Relaxed surfaces of BeSiAs2 (Pna21)

Miller indices refer to the conventional cell with roughly a = 6.5 Å, b = 7.5 Å, c = 6.2 Å. A slab's termination, or an adsorbate's site, needn't be the most stable one. Unless it was free, the lattice is the bulk crystal's, which may come from another functional.

A (010) slab (16 As, 8 Be and 8 Si atoms), relaxed in r2SCAN+rVV10:
32
Lattice="6.195 0 0 0 6.4747 0 0 0 27.1367" pbc="T T F"
As 2.251 0.491 6.868
As 5.464 2.826 6.864
Be 0.131 0.899 7.424
Si 3.35 2.434 7.447
Be 6.129 3.76 8.815
As 5.444 5.9 8.811
Si 3.068 5.976 8.849
As 2.201 3.783 8.926
As 5.332 2.733 10.681
Si 6.167 0.528 10.771
As 2.344 0.561 10.829
Be 3.071 2.679 10.758
As 2.343 3.806 12.559
Si 6.167 3.764 12.626
Be 3.075 5.921 12.634
As 5.332 5.963 12.706
As 2.235 0.512 14.431
Be 6.172 0.554 14.503
Si 3.069 2.711 14.511
As 5.441 2.669 14.578
As 5.442 5.914 16.308
Be 6.169 3.796 16.378
Si 3.07 5.947 16.366
As 2.235 3.742 16.456
As 5.298 2.691 18.21
Si 6.166 0.498 18.287
As 2.347 0.575 18.325
Be 3.031 2.715 18.322
Si 0.252 4.041 19.689
Be 3.228 5.575 19.712
As 2.366 3.648 20.272
As 5.348 5.984 20.269

A (100) slab (16 As, 8 Be and 8 Si atoms), relaxed in r2SCAN+rVV10:
32
Lattice="6.195 0 0 0 7.4981 0 0 0 24.7164" pbc="T T F"
As 5.464 6.629 6.703
As 5.461 2.756 6.92
Be 3.425 6.592 7.368
Si 3.299 2.841 7.49
Be 6.085 0.834 8.012
As 2.197 0.862 7.986
As 2.274 4.809 8.021
Si 6.062 4.804 7.958
Si 3.074 0.919 10.229
As 5.441 0.99 10.175
As 5.338 4.606 10.218
Be 3.087 4.67 10.189
As 2.226 2.867 11.235
Be 6.164 2.805 11.279
As 2.329 6.469 11.309
Si 6.148 6.536 11.274
As 5.426 2.72 13.407
Si 3.05 2.787 13.442
Be 3.067 6.554 13.438
As 5.323 6.616 13.481
As 2.241 0.857 14.498
Be 6.184 0.921 14.527
As 2.344 4.739 14.542
Si 6.171 4.668 14.487
As 5.371 1.06 16.696
Be 2.987 4.583 16.704
As 5.295 4.611 16.731
Si 2.965 1.055 16.759
Si 0.201 6.59 17.226
Be 0.327 2.843 17.348
As 2.364 6.505 17.796
As 2.366 2.88 18.013

A (120) slab (32 As, 16 Be and 16 Si atoms), relaxed in r2SCAN+rVV10:
64
Lattice="6.195 0 0 0 14.9635 0 0 0 24.8428" pbc="T T F"
As 2.347 9.296 6.814
As 2.321 13.048 6.813
As 2.371 1.872 6.868
As 2.421 5.585 6.906
Be 0.298 9.322 7.438
Si 0.217 1.854 7.529
Si 0.307 5.612 7.479
Be 0.238 13.051 7.473
Be 2.964 3.725 8.041
Be 2.982 7.511 7.993
As 5.297 7.527 8.011
Si 2.994 11.136 8.037
As 5.413 11.181 8.018
As 5.254 3.744 8.112
Si 2.97 14.894 8.082
As 5.37 14.868 8.117
As 2.224 3.733 10.18
As 2.348 7.54 10.182
Si 6.174 7.479 10.245
Be 6.164 3.736 10.294
As 2.358 11.201 10.326
Si 6.192 11.184 10.26
As 2.228 14.873 10.325
Be 6.171 14.939 10.303
Si 3.051 1.862 11.338
As 5.422 1.858 11.266
Si 3.053 5.621 11.334
Be 3.065 9.329 11.329
Be 3.065 13.049 11.344
As 5.323 13.118 11.301
As 5.426 5.548 11.368
As 5.323 9.331 11.419
As 2.226 9.324 13.424
Si 6.149 1.83 13.505
As 2.226 5.538 13.541
Be 6.163 5.607 13.499
Be 6.162 9.327 13.513
Si 6.151 13.035 13.509
As 2.328 13.107 13.475
As 2.325 1.834 13.577
Be 3.074 3.716 14.54
As 5.325 3.783 14.518
As 5.456 7.455 14.516
Be 3.066 14.919 14.549
Si 3.094 7.471 14.583
Si 3.077 11.176 14.597
As 5.446 11.115 14.66
As 5.322 14.922 14.662
As 2.273 3.788 16.726
As 2.157 14.911 16.73
Si 6.068 3.762 16.761
As 2.315 7.475 16.824
Si 6.092 7.52 16.805
As 2.2 11.128 16.832
Be 6.062 14.93 16.801
Be 6.079 11.145 16.85
Si 3.314 1.837 17.314
Be 3.336 5.604 17.369
Be 3.396 9.334 17.405
Si 3.404 13.044 17.364
As 5.518 13.07 17.937
As 5.469 1.82 17.975
As 5.418 5.608 18.029
As 5.445 9.359 18.029

A (110) slab (24 As, 12 Be and 12 Si atoms), relaxed in r2SCAN+rVV10 with the first 16 atoms held:
48
Lattice="6.195 0 0 0 9.9067 0 0 0 27.8184" pbc="T T F"
Be 0.001 1.742 11.84
As 2.261 1.663 11.847
Be 3.098 9.509 12.221
As 5.359 9.589 12.214
As 2.261 5.3 12.984
Be 0.001 5.282 13.061
As 5.468 3.182 13.398
Si 3.098 3.154 13.464
As 2.371 8.87 14.249
Si 0.001 8.801 14.267
As 5.468 6.613 14.712
Si 3.098 6.682 14.695
Si 0.001 2.422 15.498
As 2.371 2.395 15.563
Be 3.098 0.295 15.9
As 5.359 0.277 15.978
As 2.253 7.354 6.878
As 5.424 5.154 7.149
Be 0.13 7.123 7.41
Be 3.347 5.649 7.663
As 2.305 1.088 7.967
Si 2.998 8.811 8.512
As 5.419 8.833 8.498
Be 0.213 0.895 8.595
Si 6.164 4.601 9.248
As 2.361 4.607 9.364
Si 3.075 2.399 9.741
As 5.448 2.418 9.833
Si 0.005 8.069 10.605
As 2.375 8.069 10.689
Be 3.108 5.968 10.99
As 5.369 5.922 11.079
As 2.255 5.879 16.749
Be 0.003 5.951 16.731
Be 3.101 3.821 17.112
As 5.354 3.9 17.13
As 2.235 9.514 17.879
Be 6.189 9.57 17.976
As 5.419 7.478 18.281
Si 3.052 7.367 18.38
As 2.327 3.139 19.176
Si 6.144 3.078 19.197
Si 3.243 1.019 19.435
As 5.519 0.888 19.761
Si 0.157 6.253 19.966
Be 3.293 4.705 20.333
As 2.337 6.696 20.523
As 5.386 4.454 20.994

A (210) slab (32 As, 16 Be and 16 Si atoms), relaxed in r2SCAN+rVV10 with the first 24 atoms held:
64
Lattice="6.195 0 0 0 16.3342 0 0 0 25.3148" pbc="T T F"
As 5.468 12.717 10.601
Si 3.098 12.671 10.655
As 2.261 14.862 10.841
Be 0.001 14.821 10.91
Be 3.098 2.772 11.376
As 5.359 2.85 11.394
As 2.261 4.85 11.638
Be 0.001 4.927 11.656
Be 3.098 9.212 12.122
As 5.359 9.172 12.19
As 2.371 11.317 12.43
Si 0.001 11.362 12.376
As 5.468 15.596 12.884
Si 3.098 15.667 12.888
Si 0.001 1.483 13.116
As 2.371 1.554 13.12
Si 3.098 5.787 13.628
As 5.468 5.833 13.573
As 2.261 7.978 13.813
Be 0.001 7.938 13.882
Be 3.098 12.222 14.348
As 5.359 12.3 14.366
As 2.261 14.3 14.61
Be 0.001 14.378 14.628
As 5.444 12.938 6.785
As 2.348 15.393 6.981
As 5.433 3.231 7.55
Si 3.284 13.364 7.467
Si 0.155 14.903 7.517
As 2.273 5.497 7.781
As 5.486 9.624 8.141
Si 3.241 3.468 8.182
Be 0.168 5.095 8.338
As 2.216 11.692 8.648
Be 6.117 11.707 8.7
Be 3.437 9.814 8.778
Be 3.086 16.009 9.098
As 5.327 16.074 9.217
As 2.333 1.778 9.43
Si 6.164 1.945 9.382
Si 3.088 6.23 9.909
As 5.453 6.235 9.937
As 2.351 8.448 10.13
Si 6.154 8.5 10.052
Be 3.071 2.291 15.167
As 5.352 2.329 15.15
As 2.355 4.424 15.402
Si 6.156 4.548 15.445
As 5.447 8.689 15.872
Si 3.052 8.656 15.963
As 2.348 10.92 16.032
Si 6.177 10.904 16.1
Be 0.317 0.945 16.441
Si 2.98 15.407 16.6
As 5.38 15.382 16.559
As 2.366 1.239 17.007
Be 3.26 5.719 16.973
Be 0.25 7.201 17.195
As 5.37 5.319 17.465
Be 3.268 12.088 17.616
Si 0.158 13.69 17.735
As 2.329 7.512 17.811
As 5.364 11.677 18.2
As 2.328 13.948 18.354

A (320) slab (48 As, 24 Be and 24 Si atoms), relaxed in r2SCAN+rVV10 with the first 48 atoms held:
96
Lattice="6.195 0 0 0 25.9553 0 0 0 25.224" pbc="T T F"
Be 3.098 0.514 10.729
Si 0.001 2.679 10.736
Si 0.001 9.176 10.731
As 2.371 9.246 10.727
Si 3.098 13.51 10.747
As 5.468 13.55 10.688
As 2.261 15.708 10.681
Be 3.098 19.986 10.726
As 5.359 20.065 10.735
As 2.261 22.08 10.748
As 5.359 0.481 10.802
As 2.371 2.64 10.795
As 5.468 6.943 10.756
Si 3.098 7.013 10.752
Be 0.001 15.676 10.754
Be 0.001 22.159 10.757
Be 3.098 3.759 12.597
As 5.359 3.838 12.605
Be 0.001 5.932 12.627
As 2.261 5.853 12.619
Be 3.098 10.242 12.6
Si 0.001 12.407 12.607
Si 3.098 16.742 12.622
As 5.468 16.671 12.626
Si 0.001 18.904 12.602
As 2.371 18.975 12.598
Si 3.098 23.239 12.617
As 5.468 23.278 12.558
Be 0.001 25.404 12.624
As 2.261 25.436 12.551
As 5.359 10.21 12.673
As 2.371 12.368 12.666
As 5.468 7.051 14.429
As 2.261 9.21 14.422
As 5.468 0.445 14.497
Si 3.098 0.515 14.493
Si 0.001 2.677 14.472
As 2.371 2.748 14.468
Si 3.098 7.012 14.488
Be 0.001 9.177 14.495
Be 3.098 13.487 14.467
As 5.359 13.567 14.476
As 2.261 15.581 14.489
Be 0.001 15.661 14.498
As 5.359 19.938 14.543
Be 3.098 19.971 14.47
Si 0.001 22.136 14.477
As 2.371 22.097 14.536
As 2.361 15.774 6.793
As 2.314 22.265 6.836
As 5.46 13.292 6.902
As 5.46 19.957 6.852
Si 0.164 15.348 7.359
Be 0.224 21.872 7.418
Si 3.306 13.82 7.523
Si 3.27 20.281 7.477
As 5.472 3.735 8.741
As 2.312 6.084 8.683
As 5.519 10.13 8.699
As 2.436 25.556 8.719
Be 3.094 16.632 8.815
Si 6.174 18.914 8.842
As 5.419 23.194 8.824
As 2.226 12.289 8.876
Be 6.124 12.277 8.949
As 5.335 16.707 8.926
As 2.346 18.764 8.917
Si 3.032 23.276 8.868
Be 3.46 10.445 9.227
Si 0.249 25.211 9.212
Si 3.292 4.124 9.324
Be 0.216 5.68 9.276
Be 3.325 23.6 15.907
Be 0.306 25.019 15.941
Be 3.351 3.99 15.975
Be 0.338 18.729 15.98
As 2.354 12.393 16.293
Si 2.988 16.914 16.33
As 5.388 16.869 16.306
As 2.332 5.886 16.427
Si 6.109 5.89 16.408
As 5.452 10.152 16.389
Si 6.182 12.38 16.361
As 2.391 19.121 16.442
As 5.423 23.172 16.396
As 5.444 3.629 16.487
Si 3.056 10.134 16.478
As 2.376 25.493 16.459
Be 3.276 13.739 17.729
Si 0.167 15.327 17.672
Be 3.262 7.35 17.823
Be 0.264 8.815 17.858
As 2.336 15.676 18.248
As 5.371 6.984 18.305
As 5.37 13.385 18.363
As 2.333 9.223 18.453

A (110) slab (48 As, 24 Be and 24 Si atoms), relaxed in r2SCAN+rVV10:
96
Lattice="6.195 0 0 0 19.8134 0 0 0 28.9617" pbc="T T F"
As 2.299 17.312 6.787
As 5.429 15.083 7.073
Be 0.22 17.027 7.349
Be 3.374 15.577 7.587
As 2.322 1.072 7.939
As 2.242 11.043 7.956
As 5.396 8.803 8.451
Si 3.012 18.678 8.484
As 5.42 18.713 8.457
Be 0.243 0.834 8.566
Be 0.142 10.818 8.628
Si 3.208 9.252 8.972
Si 6.14 14.566 9.176
As 2.368 4.625 9.257
As 2.333 14.567 9.281
Si 2.974 2.383 9.745
As 5.374 2.348 9.773
Si 0.197 4.386 9.837
Si 3.065 12.398 9.762
As 5.429 12.383 9.814
Si 6.136 8.126 10.577
Si 6.194 17.98 10.579
As 2.305 8.013 10.677
As 2.364 17.984 10.662
Be 3.044 5.906 10.989
As 5.352 15.836 11.036
Be 3.096 15.879 10.97
As 5.298 5.974 11.092
As 2.233 11.585 11.832
Be 6.171 11.681 11.826
As 2.236 1.633 11.859
Be 6.182 1.709 11.872
Be 3.07 9.543 12.229
As 5.325 9.609 12.216
Be 3.077 19.382 12.236
As 5.334 19.474 12.202
As 2.229 5.279 12.991
As 2.243 15.219 12.963
Be 6.179 15.207 13.02
Be 6.173 5.255 13.104
As 5.433 3.167 13.408
Si 3.069 13.083 13.449
As 5.44 13.102 13.388
Si 3.064 3.124 13.47
As 2.333 8.863 14.243
Si 6.156 8.81 14.265
Si 6.182 18.714 14.267
As 2.356 18.775 14.275
As 5.431 6.62 14.718
Si 3.059 6.674 14.697
As 5.453 16.521 14.687
Si 3.084 16.583 14.694
Si 6.166 2.4 15.513
Si 6.162 12.36 15.491
As 2.342 2.381 15.573
As 2.336 12.316 15.554
Be 3.081 0.276 15.942
Be 3.075 10.228 15.857
As 5.341 0.264 15.999
As 5.327 10.204 15.971
As 2.228 5.874 16.746
Be 6.167 5.941 16.733
Be 6.174 15.915 16.726
As 2.236 15.823 16.76
Be 3.073 3.802 17.136
As 5.33 3.898 17.13
Be 3.084 13.775 17.09
As 5.334 13.851 17.103
As 2.2 9.509 17.87
As 2.255 19.461 17.925
Be 6.142 9.577 17.972
Be 6.194 19.418 17.992
As 5.403 7.47 18.284
As 5.461 17.312 18.3
Si 3.038 7.357 18.385
Si 3.096 17.317 18.383
As 2.332 3.1 19.148
Si 3.294 11.097 19.125
Si 6.163 3.085 19.2
As 2.276 13.135 19.189
Si 6.072 13.1 19.217
As 5.43 0.916 19.681
As 5.465 10.858 19.705
Si 3.042 0.918 19.785
Si 0.11 6.231 19.99
Be 3.24 4.665 20.333
Be 3.34 14.649 20.396
As 2.298 6.68 20.511
As 2.322 16.583 20.504
Si 6.109 16.619 20.477
As 5.34 4.441 21.006
As 5.42 14.411 21.023
Be 0.276 19.72 21.374
Be 3.317 18.269 21.612
As 2.332 0.4 21.889
As 5.396 17.985 22.175

A (210) slab (64 As, 32 Be and 32 Si atoms), relaxed in r2SCAN+rVV10:
128
Lattice="6.195 0 0 0 32.6684 0 0 0 26.0039" pbc="T T F"
As 5.392 29.313 6.838
As 2.294 31.763 7.055
Si 3.239 29.745 7.548
As 5.4 3.188 7.62
As 5.388 19.559 7.584
Si 0.111 31.253 7.618
As 2.231 21.825 7.748
As 2.246 5.468 7.812
Si 3.21 3.454 8.247
As 5.417 9.586 8.156
Si 3.219 19.8 8.207
As 5.441 26.011 8.15
Be 0.133 21.416 8.323
Be 0.143 5.064 8.381
As 2.251 11.781 8.489
As 2.175 28.067 8.732
Be 6.076 28.081 8.745
Be 3.343 9.911 8.774
Be 3.396 26.191 8.809
As 5.43 15.911 8.901
Be 0.139 11.394 8.985
Be 3.047 32.339 9.186
Si 6.036 18.074 9.324
As 5.29 32.392 9.34
As 2.242 18.099 9.357
As 2.302 1.774 9.522
Si 6.13 1.93 9.469
Be 3.382 16.193 9.477
Si 3.042 22.592 9.844
Si 3.067 6.234 9.938
As 5.408 22.597 9.898
As 5.43 6.21 9.972
Si 6.137 8.477 10.029
Si 6.122 24.855 10.029
As 2.338 8.45 10.124
As 2.316 24.804 10.145
Si 3.034 12.573 10.502
As 5.426 12.707 10.536
Be 6.133 14.847 10.747
As 5.411 29.054 10.666
As 2.22 14.798 10.753
Si 3.044 29.002 10.768
As 2.202 31.188 10.925
Be 6.146 31.127 11.053
Be 3.067 19.116 11.29
As 5.321 19.185 11.312
Be 3.069 2.78 11.463
As 5.323 2.861 11.467
As 2.216 21.199 11.565
Be 6.149 21.269 11.585
As 2.232 4.855 11.667
Be 6.171 4.955 11.697
Be 3.089 9.203 12.129
Be 3.075 25.536 12.147
As 5.353 9.165 12.174
As 5.331 25.509 12.176
Si 6.172 11.364 12.329
As 2.351 11.321 12.397
Si 6.137 27.688 12.44
As 2.316 27.626 12.509
Si 3.058 15.633 12.788
As 5.432 15.574 12.794
Si 6.134 17.802 13.025
As 2.315 17.866 13.014
Si 3.037 32.016 12.979
As 5.413 31.952 12.989
Si 6.155 1.517 13.216
As 2.335 1.576 13.21
As 5.414 22.192 13.495
As 5.448 5.829 13.607
Si 3.04 22.13 13.564
Si 3.074 5.786 13.675
As 2.256 7.985 13.83
As 2.233 24.31 13.828
Be 6.186 7.947 13.875
Be 6.172 24.282 13.857
Be 3.074 12.195 14.307
As 5.33 12.295 14.337
Be 3.052 28.55 14.419
As 5.313 28.619 14.438
As 2.226 14.289 14.537
Be 6.166 14.37 14.541
As 2.223 30.634 14.692
Be 6.165 30.702 14.714
Be 3.049 18.691 14.951
As 5.3 18.63 15.079
Si 6.142 20.817 15.236
Be 3.036 2.303 15.257
As 5.317 2.352 15.251
As 2.314 20.765 15.338
As 2.329 4.443 15.468
Si 6.131 4.577 15.502
As 5.435 8.7 15.88
As 5.413 25.014 15.859
Si 3.039 8.672 15.975
As 2.333 10.94 16.032
Si 3.024 24.963 15.975
Si 6.165 10.916 16.066
As 2.311 27.221 16.106
Si 6.14 27.226 16.16
Be 0.284 0.957 16.526
Si 3.033 15.219 16.535
As 5.399 15.375 16.482
As 5.34 31.72 16.647
As 2.192 17.426 16.664
Si 2.938 31.745 16.68
Be 6.145 17.479 16.818
Be 3.237 5.756 17.019
As 2.332 1.239 17.103
Be 0.245 7.238 17.23
Be 0.299 23.627 17.195
Be 2.979 21.738 17.259
As 5.272 21.751 17.272
As 5.349 5.368 17.515
Be 3.241 12.086 17.623
Be 3.23 28.403 17.681
As 2.319 7.564 17.848
Si 0.113 13.696 17.757
Si 0.121 30.019 17.797
As 2.343 23.807 17.853
As 5.343 11.682 18.192
As 5.328 27.993 18.256
As 2.303 13.962 18.384
Si 3.208 18.565 18.386
As 2.291 30.26 18.42
Si 0.142 20.073 18.455
As 5.392 18.055 18.949
As 2.294 20.506 19.166
